Relaxed structures from a DFT study of B substituting for Si at the (112)[1-10] symmetric tilt grain boundary in C11b WSi2

They can include metastable forms and reference structures, such as a clean host or a free molecule. Learned potentials proposed many of the starting structures, and made any amorphous part.

A periodic cell (1 B, 53 Si and 27 W atoms), relaxed in r2SCAN:
81
Lattice="9.6348 0 0 0 9.6348 0 4.8174 4.8174 11.7056" pbc="T T T"
W 3.208 0.001 0.001
W 6.424 0.001 0.001
W 3.206 3.209 0.003
W 6.426 3.209 0.003
W 9.633 3.211 0.001
W 3.206 6.429 0.003
W 6.426 6.429 0.003
W 9.633 6.427 0.001
Si 1.551 1.554 1.32
Si 4.816 1.605 1.29
Si 8.08 1.554 1.32
Si 1.602 4.819 1.29
Si 4.815 4.819 1.291
Si 8.029 4.819 1.29
Si 4.816 8.033 1.29
Si 1.55 8.084 1.32
Si 8.08 8.084 1.32
Si 3.201 3.204 2.608
Si 6.431 3.204 2.608
Si 9.634 3.204 2.609
Si 3.201 6.433 2.608
Si 6.431 6.433 2.608
Si 9.633 6.432 2.609
Si 3.202 9.636 2.609
Si 6.43 9.636 2.609
B 9.634 9.635 2.766
W 4.816 1.605 3.901
W 4.816 4.819 3.898
W 8.029 4.819 3.901
W 11.237 4.819 3.901
W 4.816 8.032 3.901
W 8.044 8.046 3.888
W 11.223 8.047 3.888
W 8.043 11.226 3.888
W 11.223 11.226 3.888
Si 9.633 9.636 5.145
Si 3.203 3.207 5.185
Si 6.428 3.207 5.185
Si 9.633 3.208 5.184
Si 3.203 6.431 5.185
Si 6.428 6.431 5.185
Si 9.633 6.43 5.184
Si 3.205 9.636 5.184
Si 6.426 9.636 5.184
Si 4.816 4.819 6.51
Si 8.028 4.818 6.511
Si 11.239 4.818 6.511
Si 4.816 8.03 6.511
Si 8.034 8.036 6.507
Si 11.233 8.036 6.507
Si 4.816 11.241 6.511
Si 8.033 11.236 6.507
Si 11.234 11.236 6.507
W 6.423 3.212 7.8
W 9.633 3.212 7.801
W 12.844 3.212 7.8
W 6.423 6.426 7.8
W 9.633 6.425 7.801
W 12.843 6.426 7.8
W 6.422 9.636 7.801
W 9.633 9.636 7.807
W 12.844 9.636 7.801
Si 4.815 4.819 9.099
Si 8.025 4.819 9.093
Si 11.24 4.819 9.093
Si 4.816 8.029 9.093
Si 8.027 8.031 9.094
Si 11.238 8.031 9.094
Si 4.815 11.244 9.093
Si 8.027 11.242 9.094
Si 11.238 11.242 9.094
Si 6.422 6.424 10.424
Si 9.633 6.424 10.419
Si 12.845 6.424 10.424
Si 6.421 9.636 10.419
Si 9.633 9.636 10.426
Si 12.846 9.636 10.419
Si 6.421 12.848 10.424
Si 9.633 12.848 10.419
Si 12.845 12.848 10.424
W 4.816 4.819 11.697

A periodic cell (1 B, 111 Si and 56 W atoms), relaxed in r2SCAN with the first 20 atoms held:
168
Lattice="9.0838 0 0 4.5419 9.0292 0 0 0 28.2656" pbc="T T T"
W 1.135 0.499 0
W 5.677 0.499 0
W 5.677 5.014 0
W 10.219 5.014 0
Si 3.406 3.992 1.119
Si 7.948 3.992 1.119
Si 7.948 8.506 1.119
Si 12.49 8.506 1.119
Si 5.677 2.716 1.341
Si 10.219 2.716 1.341
Si 5.677 7.231 1.341
Si 10.219 7.231 1.341
Si 5.677 2.716 26.925
Si 10.219 2.716 26.925
Si 5.677 7.231 26.925
Si 10.219 7.231 26.925
Si 3.406 3.992 27.147
Si 7.948 3.992 27.147
Si 7.948 8.506 27.147
Si 12.49 8.506 27.147
W 3.405 1.678 2.221
W 7.948 1.678 2.221
W 3.406 6.193 2.221
W 7.948 6.193 2.221
Si 1.135 0.543 2.78
Si 5.677 0.542 2.776
Si 5.677 5.057 2.777
Si 10.219 5.056 2.777
Si 3.405 3.943 3.568
Si 7.948 3.943 3.568
Si 7.947 8.458 3.569
Si 12.49 8.458 3.569
W 5.677 2.809 4.112
W 10.218 2.807 4.117
W 5.677 7.323 4.115
W 10.218 7.323 4.114
Si 3.405 1.687 4.777
Si 7.948 1.687 4.777
Si 3.406 6.201 4.776
Si 7.947 6.201 4.776
Si 5.676 0.547 5.442
Si 5.676 5.063 5.446
Si 10.218 5.061 5.445
Si 1.134 0.548 5.456
W 3.404 3.947 6.125
W 7.949 3.947 6.125
W 7.946 8.464 6.126
W 12.49 8.463 6.126
Si 5.676 2.828 6.74
Si 5.676 7.346 6.747
Si 10.218 7.341 6.742
Si 10.218 2.826 6.751
Si 3.403 1.687 7.441
Si 7.949 1.687 7.441
Si 3.406 6.206 7.439
Si 7.946 6.205 7.439
W 5.676 0.567 8.047
W 5.676 5.082 8.05
W 1.134 0.567 8.085
W 10.218 5.08 8.054
Si 3.404 3.967 8.739
Si 7.948 3.967 8.739
Si 7.943 8.486 8.75
Si 12.492 8.486 8.75
Si 5.676 2.832 9.4
Si 10.218 2.807 9.427
Si 10.217 7.343 9.398
Si 5.676 7.357 9.402
W 3.404 1.706 10.068
W 7.947 1.706 10.068
W 3.404 6.224 10.056
W 7.947 6.224 10.056
Si 5.676 0.564 10.593
Si 5.676 5.114 10.617
Si 10.217 5.076 10.599
Si 1.134 0.581 10.757
Si 3.407 3.967 11.393
Si 7.943 3.967 11.393
Si 7.916 8.501 11.43
Si 12.519 8.501 11.43
W 5.675 2.828 11.933
W 10.217 7.349 11.935
W 10.217 2.846 12.009
W 5.675 7.324 12.002
Si 3.384 1.76 12.785
Si 7.967 1.761 12.785
Si 3.385 6.28 12.787
Si 7.966 6.28 12.787
Si 5.675 0.529 13.018
Si 5.675 5.021 13.018
Si 10.217 5.054 13.022
Si 1.133 1.228 14.133
W 3.398 4.004 14.133
W 7.952 4.004 14.133
B 5.676 8.179 14.133
W 7.884 8.473 14.133
W 12.55 8.474 14.133
Si 5.675 0.529 15.247
Si 5.675 5.021 15.248
Si 10.217 5.054 15.244
Si 3.384 1.76 15.481
Si 7.967 1.761 15.481
Si 3.385 6.28 15.479
Si 7.966 6.28 15.479
W 5.675 2.828 16.332
W 10.217 2.846 16.256
W 5.675 7.323 16.264
W 10.217 7.349 16.331
Si 7.916 8.501 16.836
Si 12.519 8.501 16.836
Si 3.407 3.967 16.873
Si 7.943 3.967 16.873
Si 1.134 0.581 17.509
Si 5.676 5.114 17.649
Si 5.676 0.564 17.672
Si 10.217 5.076 17.667
W 3.404 1.706 18.198
W 7.947 1.706 18.198
W 3.404 6.224 18.21
W 7.947 6.224 18.21
Si 10.218 2.807 18.839
Si 5.676 2.832 18.866
Si 10.217 7.343 18.868
Si 5.676 7.357 18.863
Si 3.404 3.967 19.527
Si 7.948 3.967 19.527
Si 7.943 8.486 19.516
Si 12.492 8.486 19.516
W 1.134 0.567 20.181
W 5.676 0.567 20.219
W 5.676 5.082 20.216
W 10.218 5.08 20.212
Si 3.403 1.687 20.825
Si 7.949 1.687 20.825
Si 3.406 6.206 20.827
Si 7.946 6.205 20.828
Si 5.676 2.828 21.526
Si 10.218 2.826 21.515
Si 5.676 7.345 21.518
Si 10.218 7.341 21.524
W 3.404 3.947 22.14
W 7.949 3.947 22.14
W 7.946 8.464 22.139
W 12.491 8.463 22.139
Si 1.135 0.548 22.809
Si 5.676 0.548 22.823
Si 5.676 5.063 22.82
Si 10.218 5.061 22.821
Si 3.405 1.687 23.488
Si 7.948 1.687 23.488
Si 3.406 6.201 23.489
Si 7.947 6.201 23.489
W 10.219 2.807 24.148
W 5.677 2.808 24.154
W 5.677 7.323 24.15
W 10.218 7.323 24.152
Si 3.406 3.943 24.698
Si 7.948 3.943 24.698
Si 7.947 8.458 24.697
Si 12.49 8.458 24.697
Si 1.135 0.543 25.486
Si 5.677 0.542 25.49
Si 5.677 5.057 25.488
Si 10.219 5.056 25.488
W 3.406 1.678 26.044
W 7.948 1.678 26.044
W 3.406 6.193 26.045
W 7.948 6.193 26.045

A periodic cell (112 Si and 56 W atoms), relaxed in r2SCAN with the first 20 atoms held:
168
Lattice="9.0838 0 0 4.5419 9.0292 0 0 0 28.2656" pbc="T T T"
W 1.135 0.499 0
W 5.677 0.499 0
W 5.677 5.014 0
W 10.219 5.014 0
Si 3.406 3.992 1.119
Si 7.948 3.992 1.119
Si 7.948 8.506 1.119
Si 12.49 8.506 1.119
Si 5.677 2.716 1.341
Si 10.219 2.716 1.341
Si 5.677 7.231 1.341
Si 10.219 7.231 1.341
Si 5.677 2.716 26.925
Si 10.219 2.716 26.925
Si 5.677 7.231 26.925
Si 10.219 7.231 26.925
Si 3.406 3.992 27.147
Si 7.948 3.992 27.147
Si 7.948 8.506 27.147
Si 12.49 8.506 27.147
W 3.406 1.677 2.216
W 7.948 1.677 2.216
W 3.406 6.192 2.216
W 7.948 6.192 2.216
Si 1.135 0.541 2.77
Si 5.677 0.541 2.767
Si 5.677 5.056 2.768
Si 10.219 5.055 2.768
Si 3.406 3.942 3.561
Si 7.948 3.942 3.561
Si 7.947 8.457 3.562
Si 12.49 8.457 3.562
W 5.677 2.807 4.104
W 10.219 2.806 4.106
W 5.677 7.322 4.106
W 10.219 7.321 4.104
Si 3.406 1.686 4.766
Si 7.948 1.686 4.766
Si 3.406 6.201 4.765
Si 7.947 6.201 4.765
Si 1.135 0.546 5.443
Si 5.676 0.546 5.429
Si 5.676 5.061 5.432
Si 10.218 5.06 5.429
W 3.404 3.945 6.113
W 7.948 3.945 6.113
W 7.946 8.462 6.115
W 12.49 8.462 6.115
Si 5.676 2.827 6.724
Si 10.218 2.824 6.726
Si 5.676 7.343 6.729
Si 10.218 7.341 6.726
Si 3.405 1.685 7.423
Si 7.948 1.685 7.423
Si 3.407 6.204 7.421
Si 7.946 6.204 7.421
W 5.676 0.567 8.034
W 5.676 5.08 8.035
W 10.218 5.081 8.036
W 1.134 0.567 8.064
Si 3.406 3.969 8.718
Si 7.946 3.969 8.719
Si 7.943 8.486 8.73
Si 12.493 8.486 8.73
Si 5.676 2.829 9.382
Si 10.218 2.802 9.364
Si 10.218 7.342 9.373
Si 5.676 7.358 9.381
W 3.404 6.224 10.04
W 7.948 6.224 10.04
W 3.402 1.708 10.056
W 7.95 1.708 10.056
Si 5.676 0.558 10.571
Si 5.676 5.103 10.593
Si 10.218 5.091 10.576
Si 1.134 0.584 10.744
Si 3.41 3.977 11.369
Si 7.941 3.977 11.369
Si 7.92 8.491 11.405
Si 12.515 8.491 11.405
W 5.676 2.833 11.919
W 10.218 2.886 11.939
W 5.676 7.309 11.936
W 10.217 7.343 11.921
Si 3.425 1.741 12.743
Si 7.928 1.741 12.744
Si 3.381 6.277 12.776
Si 7.97 6.277 12.776
Si 5.676 0.521 13
Si 5.675 5.028 13.014
Si 10.217 5.066 13.017
Si 1.138 1.879 14.133
W 3.377 3.986 14.133
W 7.973 3.986 14.132
Si 5.675 8.542 14.133
W 8.1 8.463 14.133
W 12.335 8.462 14.133
Si 10.218 5.066 15.249
Si 5.676 0.521 15.265
Si 5.676 5.028 15.252
Si 3.425 1.741 15.522
Si 7.928 1.741 15.521
Si 3.382 6.277 15.489
Si 7.97 6.277 15.489
W 5.676 2.833 16.347
W 10.218 2.886 16.326
W 5.676 7.309 16.33
W 10.218 7.343 16.344
Si 3.41 3.977 16.897
Si 7.941 3.977 16.897
Si 7.92 8.491 16.861
Si 12.515 8.491 16.861
Si 1.134 0.583 17.521
Si 5.676 0.558 17.694
Si 5.676 5.103 17.672
Si 10.218 5.091 17.69
W 3.402 1.708 18.209
W 7.95 1.708 18.209
W 3.404 6.224 18.226
W 7.948 6.224 18.226
Si 5.676 2.829 18.884
Si 10.218 2.802 18.902
Si 10.218 7.342 18.892
Si 5.676 7.358 18.884
Si 3.406 3.969 19.547
Si 7.947 3.969 19.547
Si 7.943 8.486 19.535
Si 12.493 8.486 19.535
W 1.134 0.567 20.201
W 5.676 0.567 20.232
W 5.676 5.08 20.231
W 10.218 5.081 20.229
Si 3.405 1.685 20.843
Si 7.948 1.685 20.843
Si 3.407 6.204 20.844
Si 7.946 6.204 20.844
Si 5.676 2.827 21.541
Si 10.218 2.824 21.539
Si 5.676 7.342 21.537
Si 10.218 7.341 21.54
W 3.405 3.946 22.153
W 7.949 3.945 22.153
W 7.946 8.462 22.151
W 12.49 8.462 22.151
Si 1.135 0.546 22.823
Si 5.677 0.546 22.837
Si 5.677 5.061 22.834
Si 10.219 5.06 22.837
Si 3.406 1.686 23.5
Si 7.948 1.686 23.5
Si 3.406 6.201 23.5
Si 7.948 6.201 23.5
W 5.677 2.807 24.162
W 10.219 2.806 24.159
W 5.677 7.322 24.16
W 10.219 7.322 24.161
Si 3.406 3.942 24.705
Si 7.948 3.942 24.705
Si 7.947 8.457 24.704
Si 12.49 8.457 24.704
Si 1.135 0.541 25.495
Si 5.677 0.541 25.498
Si 5.677 5.056 25.497
Si 10.219 5.055 25.497
W 3.406 1.677 26.05
W 7.948 1.677 26.05
W 3.406 6.192 26.05
W 7.948 6.192 26.05

A periodic cell (1 B, 111 Si and 56 W atoms), relaxed in r2SCAN with the first 20 atoms held:
168
Lattice="9.0838 0 0 4.5419 9.0292 0 0 0 28.2656" pbc="T T T"
W 1.135 0.499 0
W 5.677 0.499 0
W 5.677 5.014 0
W 10.219 5.014 0
Si 3.406 3.992 1.119
Si 7.948 3.992 1.119
Si 7.948 8.506 1.119
Si 12.49 8.506 1.119
Si 5.677 2.716 1.341
Si 10.219 2.716 1.341
Si 5.677 7.231 1.341
Si 10.219 7.231 1.341
Si 5.677 2.716 26.925
Si 10.219 2.716 26.925
Si 5.677 7.231 26.925
Si 10.219 7.231 26.925
Si 3.406 3.992 27.147
Si 7.948 3.992 27.147
Si 7.948 8.506 27.147
Si 12.49 8.506 27.147
W 3.405 1.679 2.215
W 7.948 1.679 2.215
W 3.406 6.193 2.215
W 7.948 6.193 2.215
Si 1.135 0.542 2.775
Si 5.677 0.542 2.77
Si 5.677 5.058 2.772
Si 10.219 5.056 2.77
Si 3.406 3.944 3.562
Si 7.948 3.944 3.562
Si 7.947 8.459 3.562
Si 12.49 8.459 3.562
W 5.677 2.809 4.103
W 10.219 2.808 4.107
W 5.677 7.324 4.106
W 10.219 7.324 4.104
Si 3.405 1.687 4.768
Si 7.948 1.687 4.768
Si 3.407 6.202 4.768
Si 7.947 6.202 4.768
Si 5.676 0.549 5.431
Si 1.135 0.55 5.447
Si 5.676 5.065 5.434
Si 10.218 5.062 5.431
W 3.405 3.947 6.112
W 7.948 3.947 6.112
W 7.945 8.465 6.113
W 12.491 8.465 6.113
Si 5.676 2.831 6.731
Si 10.218 2.823 6.736
Si 5.676 7.348 6.744
Si 10.218 7.341 6.728
Si 3.402 1.687 7.429
Si 7.95 1.687 7.429
Si 3.409 6.206 7.426
Si 7.944 6.206 7.426
W 5.676 0.57 8.032
W 5.676 5.086 8.034
W 10.218 5.085 8.026
W 1.134 0.569 8.08
Si 3.401 3.963 8.72
Si 7.951 3.963 8.72
Si 7.94 8.484 8.724
Si 12.496 8.484 8.724
Si 5.676 2.827 9.379
Si 10.218 2.799 9.388
Si 10.218 7.344 9.378
Si 5.676 7.416 9.435
W 3.383 1.696 10.045
W 7.969 1.696 10.045
W 3.403 6.221 10.033
W 7.949 6.221 10.033
B 1.134 0.772 10.519
Si 5.676 0.569 10.575
Si 5.676 5.093 10.569
Si 10.218 5.082 10.569
Si 3.405 3.97 11.367
Si 7.946 3.97 11.367
Si 7.9 8.499 11.351
Si 12.535 8.499 11.351
W 5.676 2.83 11.917
W 10.218 2.828 11.901
W 5.676 7.316 11.924
W 10.218 7.352 11.918
Si 1.134 0.522 12.83
Si 3.403 1.791 12.782
Si 7.948 1.791 12.782
Si 3.403 6.312 12.78
Si 7.949 6.312 12.78
Si 5.675 0.518 13.001
Si 5.676 5.035 13.002
Si 10.217 5.035 12.999
W 3.4 4.007 14.126
W 7.949 4.007 14.126
W 7.947 8.524 14.128
W 12.486 8.524 14.128
Si 1.134 0.502 15.145
Si 5.676 0.512 15.24
Si 5.676 5.028 15.24
Si 10.217 5.03 15.239
Si 3.397 1.785 15.454
Si 7.955 1.785 15.454
Si 3.404 6.306 15.458
Si 7.947 6.306 15.458
W 5.676 2.828 16.332
W 10.218 2.826 16.321
W 5.676 7.348 16.324
W 10.218 7.342 16.334
Si 3.405 3.965 16.881
Si 7.946 3.965 16.881
Si 7.945 8.483 16.877
Si 12.49 8.483 16.877
Si 1.134 0.567 17.639
Si 5.676 0.565 17.675
Si 5.676 5.082 17.674
Si 10.218 5.077 17.674
W 3.404 1.7 18.219
W 7.948 1.7 18.219
W 3.405 6.215 18.221
W 7.947 6.215 18.221
Si 5.676 2.823 18.878
Si 10.218 2.818 18.873
Si 5.676 7.342 18.872
Si 10.218 7.337 18.879
Si 3.405 3.962 19.542
Si 7.947 3.962 19.542
Si 7.946 8.478 19.54
Si 12.49 8.478 19.541
W 1.134 0.562 20.221
W 5.676 0.563 20.228
W 5.676 5.077 20.228
W 10.218 5.077 20.227
Si 3.405 1.684 20.838
Si 7.948 1.684 20.838
Si 3.406 6.199 20.839
Si 7.947 6.199 20.839
Si 5.676 2.823 21.536
Si 10.218 2.822 21.534
Si 5.676 7.338 21.534
Si 10.218 7.337 21.536
W 3.405 3.943 22.152
W 7.948 3.943 22.152
W 7.947 8.459 22.151
W 12.489 8.459 22.151
Si 1.135 0.544 22.829
Si 5.677 0.544 22.833
Si 5.677 5.059 22.832
Si 10.219 5.058 22.832
Si 3.406 1.684 23.498
Si 7.948 1.684 23.498
Si 3.406 6.199 23.498
Si 7.948 6.199 23.498
W 5.677 2.805 24.16
W 10.219 2.805 24.159
W 5.677 7.32 24.16
W 10.219 7.32 24.16
Si 3.406 3.941 24.704
Si 7.948 3.941 24.704
Si 7.947 8.456 24.704
Si 12.49 8.456 24.704
Si 1.135 0.54 25.495
Si 5.677 0.54 25.496
Si 5.677 5.055 25.496
Si 10.219 5.054 25.496
W 3.406 1.677 26.049
W 7.948 1.677 26.049
W 3.406 6.192 26.049
W 7.948 6.192 26.049

A periodic cell (1 B, 111 Si and 56 W atoms), relaxed in r2SCAN with the first 20 atoms held:
168
Lattice="9.0838 0 0 4.5419 9.0292 0 0 0 28.2656" pbc="T T T"
W 1.135 0.499 0
W 5.677 0.499 0
W 5.677 5.014 0
W 10.219 5.014 0
Si 3.406 3.992 1.119
Si 7.948 3.992 1.119
Si 7.948 8.506 1.119
Si 12.49 8.506 1.119
Si 5.677 2.716 1.341
Si 10.219 2.716 1.341
Si 5.677 7.231 1.341
Si 10.219 7.231 1.341
Si 5.677 2.716 26.925
Si 10.219 2.716 26.925
Si 5.677 7.231 26.925
Si 10.219 7.231 26.925
Si 3.406 3.992 27.147
Si 7.948 3.992 27.147
Si 7.948 8.506 27.147
Si 12.49 8.506 27.147
W 3.405 1.679 2.219
W 7.948 1.679 2.219
W 3.405 6.194 2.219
W 7.948 6.194 2.219
Si 1.135 0.545 2.78
Si 5.677 0.544 2.775
Si 5.677 5.061 2.777
Si 10.218 5.059 2.776
Si 3.405 3.947 3.567
Si 7.947 3.947 3.567
Si 7.946 8.461 3.568
Si 12.49 8.461 3.568
W 5.676 2.812 4.11
W 10.218 2.812 4.115
W 5.676 7.328 4.112
W 10.218 7.327 4.11
Si 3.404 1.69 4.774
Si 7.948 1.69 4.774
Si 3.406 6.207 4.775
Si 7.947 6.207 4.775
Si 5.676 0.552 5.441
Si 5.676 5.07 5.442
Si 10.218 5.067 5.439
Si 1.134 0.554 5.458
W 3.405 3.955 6.122
W 7.946 3.955 6.122
W 7.944 8.47 6.124
W 12.492 8.47 6.124
Si 5.675 2.833 6.73
Si 10.217 2.831 6.743
Si 10.217 7.348 6.738
Si 5.676 7.353 6.748
Si 3.401 1.695 7.44
Si 7.949 1.695 7.44
Si 3.406 6.215 7.435
Si 7.945 6.215 7.435
W 5.675 0.574 8.04
W 10.217 5.091 8.039
W 1.133 0.577 8.083
W 5.675 5.094 8.056
Si 3.398 3.979 8.736
Si 7.952 3.979 8.736
Si 7.94 8.496 8.752
Si 12.494 8.496 8.752
Si 5.675 2.822 9.345
Si 10.217 2.825 9.406
Si 5.675 7.376 9.42
Si 10.217 7.351 9.396
W 3.424 1.722 10.061
W 7.926 1.722 10.061
W 3.4 6.23 10.053
W 7.95 6.23 10.053
Si 5.675 0.58 10.601
Si 5.675 5.137 10.607
Si 10.217 5.087 10.591
Si 1.133 0.611 10.787
Si 3.413 3.97 11.384
Si 7.937 3.97 11.385
Si 12.523 8.508 11.45
Si 7.91 8.508 11.45
W 10.217 2.908 11.938
W 5.675 7.331 11.946
W 10.217 7.353 11.935
W 5.675 2.845 12.002
Si 3.192 1.689 12.81
Si 8.158 1.688 12.809
Si 3.399 6.311 12.791
Si 7.951 6.311 12.791
Si 5.675 0.523 13.01
Si 5.675 5.099 13.01
Si 10.217 5.086 13.017
B 5.675 3.082 14.129
W 3.454 3.942 14.145
W 7.895 3.943 14.145
W 8.044 8.494 14.157
W 12.389 8.494 14.157
Si 1.133 0.401 14.581
Si 5.675 0.49 15.248
Si 10.217 5.041 15.239
Si 5.675 5.093 15.25
Si 3.294 1.707 15.466
Si 8.056 1.707 15.466
Si 3.386 6.29 15.467
Si 7.964 6.291 15.467
W 5.675 2.834 16.266
W 10.217 2.829 16.283
W 10.217 7.325 16.343
W 5.675 7.353 16.294
Si 3.403 3.952 16.883
Si 7.946 3.952 16.882
Si 7.933 8.481 16.851
Si 12.501 8.481 16.851
Si 1.133 0.572 17.523
Si 5.675 0.563 17.666
Si 5.675 5.104 17.665
Si 10.217 5.065 17.666
W 3.418 1.702 18.203
W 7.932 1.702 18.203
W 3.405 6.207 18.212
W 7.945 6.207 18.212
Si 10.217 2.802 18.846
Si 5.675 7.354 18.843
Si 5.675 2.804 18.921
Si 10.217 7.33 18.876
Si 3.398 3.959 19.533
Si 7.952 3.959 19.533
Si 7.941 8.476 19.525
Si 12.493 8.476 19.525
W 1.133 0.56 20.186
W 5.675 0.558 20.222
W 5.675 5.076 20.211
W 10.217 5.073 20.218
Si 3.4 1.68 20.828
Si 7.95 1.68 20.829
Si 3.406 6.197 20.832
Si 7.945 6.197 20.832
Si 5.675 2.82 21.538
Si 10.217 2.817 21.522
Si 5.676 7.339 21.519
Si 10.217 7.332 21.531
W 3.404 3.941 22.143
W 7.947 3.941 22.143
W 7.945 8.456 22.141
W 12.491 8.456 22.14
Si 1.134 0.541 22.813
Si 5.676 0.54 22.827
Si 5.676 5.057 22.825
Si 10.218 5.055 22.826
Si 3.404 1.681 23.492
Si 7.948 1.681 23.492
Si 3.406 6.197 23.492
Si 7.947 6.197 23.492
W 10.218 2.803 24.149
W 5.676 2.804 24.154
W 5.676 7.319 24.153
W 10.218 7.319 24.155
Si 3.405 3.939 24.7
Si 7.948 3.939 24.7
Si 7.947 8.454 24.699
Si 12.49 8.454 24.699
Si 1.135 0.539 25.489
Si 5.677 0.539 25.493
Si 5.677 5.055 25.492
Si 10.219 5.053 25.492
W 3.405 1.676 26.045
W 7.948 1.676 26.045
W 3.406 6.19 26.045
W 7.948 6.19 26.045

A periodic cell (112 Si and 56 W atoms), relaxed in r2SCAN with the first 20 atoms held:
168
Lattice="9.0838 0 0 4.5419 9.0292 0 0 0 28.2656" pbc="T T T"
W 1.135 0.499 0
W 5.677 0.499 0
W 5.677 5.014 0
W 10.219 5.014 0
Si 3.406 3.992 1.119
Si 7.948 3.992 1.119
Si 7.948 8.506 1.119
Si 12.49 8.506 1.119
Si 5.677 2.716 1.341
Si 10.219 2.716 1.341
Si 5.677 7.231 1.341
Si 10.219 7.231 1.341
Si 5.677 2.716 26.925
Si 10.219 2.716 26.925
Si 5.677 7.231 26.925
Si 10.219 7.231 26.925
Si 3.406 3.992 27.147
Si 7.948 3.992 27.147
Si 7.948 8.506 27.147
Si 12.49 8.506 27.147
W 3.405 1.68 2.213
W 7.949 1.68 2.213
W 3.406 6.194 2.213
W 7.948 6.194 2.213
Si 1.135 0.545 2.771
Si 5.677 0.544 2.765
Si 5.677 5.061 2.767
Si 10.219 5.059 2.766
Si 3.406 3.948 3.558
Si 7.948 3.948 3.558
Si 7.947 8.463 3.56
Si 12.491 8.463 3.56
W 5.677 2.813 4.096
W 10.219 2.812 4.104
W 5.677 7.329 4.101
W 10.219 7.328 4.099
Si 3.404 1.692 4.762
Si 7.949 1.692 4.762
Si 3.406 6.209 4.763
Si 7.947 6.209 4.763
Si 1.135 0.555 5.444
Si 5.676 0.553 5.425
Si 5.677 5.073 5.425
Si 10.218 5.069 5.424
W 3.405 3.957 6.107
W 7.948 3.957 6.107
W 7.945 8.472 6.11
W 12.491 8.472 6.11
Si 5.676 2.834 6.702
Si 10.218 2.833 6.727
Si 10.218 7.349 6.719
Si 5.676 7.356 6.731
Si 3.401 1.696 7.42
Si 7.951 1.696 7.42
Si 3.406 6.218 7.418
Si 7.947 6.218 7.418
W 5.676 0.576 8.02
W 5.676 5.099 8.028
W 10.218 5.095 8.022
W 1.134 0.58 8.065
Si 3.399 3.985 8.714
Si 7.953 3.985 8.714
Si 7.941 8.499 8.732
Si 12.495 8.499 8.733
Si 5.676 2.825 9.285
Si 10.218 2.83 9.379
Si 5.676 7.379 9.401
Si 10.218 7.353 9.375
W 3.418 1.723 10.042
W 7.934 1.722 10.042
W 3.398 6.237 10.036
W 7.954 6.237 10.036
Si 5.676 0.576 10.575
Si 5.676 5.149 10.579
Si 10.218 5.095 10.571
Si 1.135 0.612 10.763
Si 3.41 3.977 11.351
Si 7.941 3.977 11.351
Si 7.91 8.504 11.427
Si 12.526 8.504 11.427
W 5.676 2.86 11.848
W 10.217 2.922 11.912
W 5.676 7.324 11.935
W 10.218 7.354 11.918
Si 3.117 1.663 12.794
Si 8.234 1.663 12.794
Si 3.403 6.312 12.785
Si 7.949 6.311 12.785
Si 5.676 0.502 12.993
Si 5.675 5.081 12.999
Si 10.217 5.089 13.006
Si 5.676 2.699 14.122
W 3.388 3.961 14.15
W 7.963 3.961 14.15
W 8.032 8.498 14.163
W 12.405 8.498 14.162
Si 1.135 0.356 14.633
Si 10.218 5.039 15.25
Si 5.677 0.465 15.251
Si 5.676 5.072 15.254
Si 3.255 1.698 15.498
Si 8.098 1.697 15.498
Si 3.388 6.288 15.473
Si 7.964 6.288 15.473
W 10.218 2.833 16.307
W 5.676 7.341 16.31
W 5.676 2.837 16.406
W 10.218 7.321 16.361
Si 3.399 3.959 16.913
Si 7.952 3.959 16.913
Si 7.934 8.472 16.875
Si 12.502 8.472 16.875
Si 1.134 0.566 17.548
Si 5.676 0.551 17.689
Si 5.676 5.108 17.694
Si 10.218 5.066 17.683
W 3.412 1.7 18.221
W 7.94 1.7 18.221
W 3.404 6.209 18.229
W 7.948 6.209 18.229
Si 10.218 2.803 18.87
Si 10.218 7.328 18.897
Si 5.676 7.353 18.864
Si 5.676 2.805 18.976
Si 7.942 8.475 19.544
Si 12.494 8.475 19.544
Si 3.399 3.961 19.555
Si 7.953 3.96 19.555
W 1.134 0.56 20.204
W 5.676 0.557 20.24
W 5.676 5.079 20.237
W 10.218 5.073 20.233
Si 3.4 1.678 20.848
Si 7.952 1.678 20.848
Si 3.406 6.197 20.849
Si 7.947 6.197 20.849
Si 10.218 2.817 21.538
Si 5.676 7.339 21.537
Si 10.218 7.331 21.548
Si 5.676 2.819 21.563
W 3.404 3.941 22.157
W 7.949 3.941 22.157
W 7.947 8.456 22.154
W 12.49 8.456 22.154
Si 1.135 0.541 22.826
Si 5.677 0.539 22.842
Si 5.677 5.058 22.843
Si 10.219 5.054 22.84
Si 3.405 1.681 23.504
Si 7.949 1.681 23.504
Si 3.406 6.197 23.504
Si 7.947 6.197 23.504
W 5.677 2.803 24.167
W 10.219 2.803 24.16
W 5.677 7.318 24.163
W 10.219 7.318 24.165
Si 3.405 3.939 24.708
Si 7.948 3.939 24.708
Si 7.947 8.454 24.706
Si 12.49 8.454 24.706
Si 1.135 0.538 25.498
Si 5.677 0.537 25.502
Si 5.677 5.054 25.502
Si 10.219 5.053 25.501
W 3.405 1.676 26.05
W 7.949 1.676 26.051
W 3.406 6.19 26.051
W 7.948 6.19 26.051
